Relaxed structures: Fm-3m MgSe(100) on P63mc MgTe(11-20)

4 cells of MgSe(100) on 1 of MgTe(11-20), with [01-1] along [0001]; the film is strained by +2.3% and −3.5% in the plane and +0.5% along its normal. The learned potential PET-MAD placed the film on the substrate, for up to three pairs of terminations. DFT then relaxed up to 6 Å on each side of the interface, with the rest of the substrate held and the rest of the film rigid, and the same atoms of each slab alone.

The interface (44 Mg, 28 Se and 16 Te atoms), relaxed in r2SCAN+rVV10:
88
Lattice="7.4361 0 0 0 7.8884 0 0 0 50.4" pbc="T T F"
Te 4.574 1.471 7.495
Te 0.86 6.427 7.499
Mg 7.114 0.871 8.216
Mg 3.399 7.025 8.219
Mg 3.771 2.609 9.881
Mg 0.056 5.284 9.879
Te 4.671 5.275 9.949
Te 0.951 2.617 9.952
Mg 0.02 1.315 12.228
Te 4.665 1.315 12.228
Te 0.947 6.574 12.228
Mg 3.738 6.574 12.228
Te 0.947 2.63 14.506
Mg 3.738 2.63 14.506
Mg 0.02 5.259 14.506
Te 4.665 5.259 14.506
Mg 0.02 1.315 16.783
Te 4.665 1.315 16.783
Te 0.947 6.574 16.783
Mg 3.738 6.574 16.783
Te 4.692 5.314 19.046
Te 0.974 2.559 19.052
Mg 3.776 2.672 19.072
Mg 0.058 5.201 19.064
Mg 7.43 1.064 21.202
Mg 3.713 6.792 21.207
Te 4.684 1.507 21.441
Te 0.967 6.349 21.438
Te 1.049 2.207 23.45
Mg 3.551 3.213 23.485
Mg 7.268 4.631 23.472
Te 4.767 5.638 23.452
Se 3.23 3.783 26.333
Se 6.945 4.042 26.336
Mg 1.282 1.904 26.375
Mg 5.001 5.923 26.378
Se 3.17 7.859 26.404
Se 6.89 7.855 26.404
Mg 5.081 1.868 26.66
Mg 1.363 5.955 26.661
Mg 6.914 7.837 29.129
Mg 3.195 7.878 29.129
Se 1.32 1.956 29.164
Se 5.081 1.957 29.228
Mg 3.205 3.876 29.164
Mg 6.922 3.95 29.161
Se 1.364 5.868 29.229
Se 5.037 5.872 29.165
Mg 1.339 1.941 31.923
Mg 5.057 1.941 31.923
Se 3.198 3.913 31.923
Se 6.916 3.913 31.923
Mg 1.339 5.885 31.923
Mg 5.057 5.885 31.923
Se 3.198 7.857 31.923
Se 6.916 7.857 31.923
Se 1.339 1.941 34.662
Se 5.057 1.941 34.662
Mg 3.198 3.913 34.662
Mg 6.916 3.913 34.662
Se 1.339 5.885 34.662
Se 5.057 5.885 34.662
Mg 3.198 7.857 34.662
Mg 6.916 7.857 34.662
Mg 1.339 1.941 37.4
Mg 5.057 1.941 37.4
Se 3.198 3.913 37.4
Se 6.916 3.913 37.4
Mg 1.339 5.885 37.4
Mg 5.057 5.885 37.4
Se 3.198 7.857 37.4
Se 6.916 7.857 37.4
Se 1.338 1.938 40.095
Se 5.056 1.938 40.095
Se 1.338 5.882 40.095
Se 5.056 5.882 40.095
Mg 3.198 3.914 40.205
Mg 6.916 3.914 40.205
Mg 3.198 7.858 40.205
Mg 6.916 7.858 40.205
Mg 1.342 1.935 42.731
Mg 5.061 1.935 42.731
Mg 1.342 5.879 42.731
Mg 5.061 5.879 42.731
Se 3.203 3.903 42.947
Se 6.921 3.903 42.947
Se 3.203 7.848 42.947
Se 6.921 7.848 42.947

The strained slab of Fm-3m MgSe(100) alone (28 Mg and 28 Se atoms), relaxed in r2SCAN+rVV10:
56
Lattice="7.4361 0 0 0 7.8884 0 0 0 30.24" pbc="T T F"
Se 3.203 3.906 6.808
Se 6.92 3.906 6.808
Se 3.202 7.85 6.808
Se 6.921 7.85 6.808
Mg 1.343 1.934 7.049
Mg 5.061 1.934 7.049
Mg 1.343 5.878 7.049
Mg 5.061 5.878 7.049
Mg 3.203 3.906 9.575
Mg 6.921 3.906 9.575
Mg 3.203 7.851 9.576
Mg 6.921 7.851 9.575
Se 1.343 1.934 9.672
Se 5.062 1.934 9.672
Se 1.343 5.878 9.672
Se 5.061 5.878 9.672
Mg 1.344 1.936 12.382
Mg 5.062 1.936 12.382
Se 3.203 3.908 12.382
Se 6.921 3.908 12.382
Mg 1.344 5.88 12.382
Mg 5.062 5.88 12.382
Se 3.203 7.852 12.382
Se 6.921 7.852 12.382
Se 1.344 1.936 15.121
Se 5.062 1.936 15.121
Mg 3.203 3.908 15.121
Mg 6.921 3.908 15.121
Se 1.344 5.88 15.121
Se 5.062 5.88 15.121
Mg 3.203 7.852 15.121
Mg 6.921 7.852 15.121
Mg 1.344 1.936 17.86
Mg 5.062 1.936 17.86
Se 3.203 3.908 17.86
Se 6.921 3.908 17.86
Mg 1.344 5.88 17.86
Mg 5.062 5.88 17.86
Se 3.203 7.852 17.86
Se 6.921 7.852 17.86
Se 1.342 1.933 20.554
Se 5.06 1.933 20.554
Se 1.342 5.877 20.554
Se 5.06 5.877 20.554
Mg 3.202 3.909 20.664
Mg 6.92 3.909 20.664
Mg 3.202 7.853 20.664
Mg 6.92 7.853 20.664
Mg 1.347 1.93 23.19
Mg 5.065 1.93 23.19
Mg 1.347 5.874 23.19
Mg 5.065 5.874 23.19
Se 3.208 3.898 23.407
Se 6.926 3.898 23.407
Se 3.208 7.842 23.407
Se 6.926 7.842 23.407
